Relaxed point defects in FeC2N2S2 (C2/m)

Each is one defect in a periodic cell, named by the atoms that it adds and removes. Nearby atoms may have rearranged, and its site needn't be the most stable one. Unless it was free, the lattice is the bulk crystal's, which may come from another functional.

One S vacancy (C20Fe10N20S19), relaxed in r2SCAN+rVV10:
69
Lattice="-5.2828 9.2581 -0.008 -8.9617 0.0139 -5.9038 -13.7173 18.5203 11.7613" pbc="T T T"
N -10.679 3.745 -4.911
C -11.817 7.478 -4.656
S -8.171 1.854 -4.327
S -13.429 7.45 -4.34
S -6.116 3.682 -1.62
S -11.364 5.641 -1.628
C -7.722 3.737 -1.314
C -7.732 7.352 -1.26
C -18.256 14.864 -1.31
N -3.802 1.659 -1.082
N -8.868 7.318 -0.98
C -12.603 9.709 -0.968
N -14.141 13.014 -1.05
N -13.744 9.443 -0.943
Fe -10.936 10.811 -0.294
Fe -15.627 9.312 -0.113
Fe -15.851 13 -0.061
Fe -5.223 5.507 0.039
Fe -5.36 9.266 -0.022
Fe -10.462 7.204 0.197
N -6.96 5.53 1.017
N -7.098 9.291 0.993
N -17.554 12.993 0.963
N -17.516 16.545 1.036
C -8.244 9.272 1.222
N -12.247 11.335 1.165
C -2.854 3.744 1.277
C -13.37 14.76 1.303
C -18.659 16.607 1.263
C -13.396 11.288 1.387
S -9.861 9.213 1.525
S -20.269 16.706 1.54
S -15.009 11.144 1.599
S -9.72 13.001 1.636
S -14.975 14.738 1.678
S -7.64 11.141 4.233
S -18.193 14.831 4.247
S -12.889 16.709 4.238
S -12.96 12.963 4.307
S -18.262 18.534 4.254
C -9.247 11.09 4.586
C -14.57 12.92 4.615
C -14.5 16.715 4.574
C -19.876 18.538 4.577
C -25.085 24.09 4.563
N -10.385 11.078 4.849
N -10.433 14.817 4.849
N -15.641 16.687 4.827
N -21.02 18.539 4.82
N -21 22.141 4.828
Fe -17.384 16.698 5.837
Fe -22.705 22.219 5.85
Fe -12.15 14.833 5.856
Fe -17.387 20.339 5.883
N -13.73 18.535 6.807
N -13.86 14.849 6.865
N -19.128 20.339 6.896
N -24.391 26.017 6.86
C -9.73 12.971 7.133
C -14.866 18.527 7.077
C -20.272 20.346 7.136
C -20.283 24.098 7.115
S -16.474 18.532 7.44
S -21.889 24.109 7.439
S -16.618 22.235 7.467
S -19.85 25.905 10.147
S -14.76 20.332 10.15
C -16.371 20.266 10.469
N -17.263 24.058 10.724
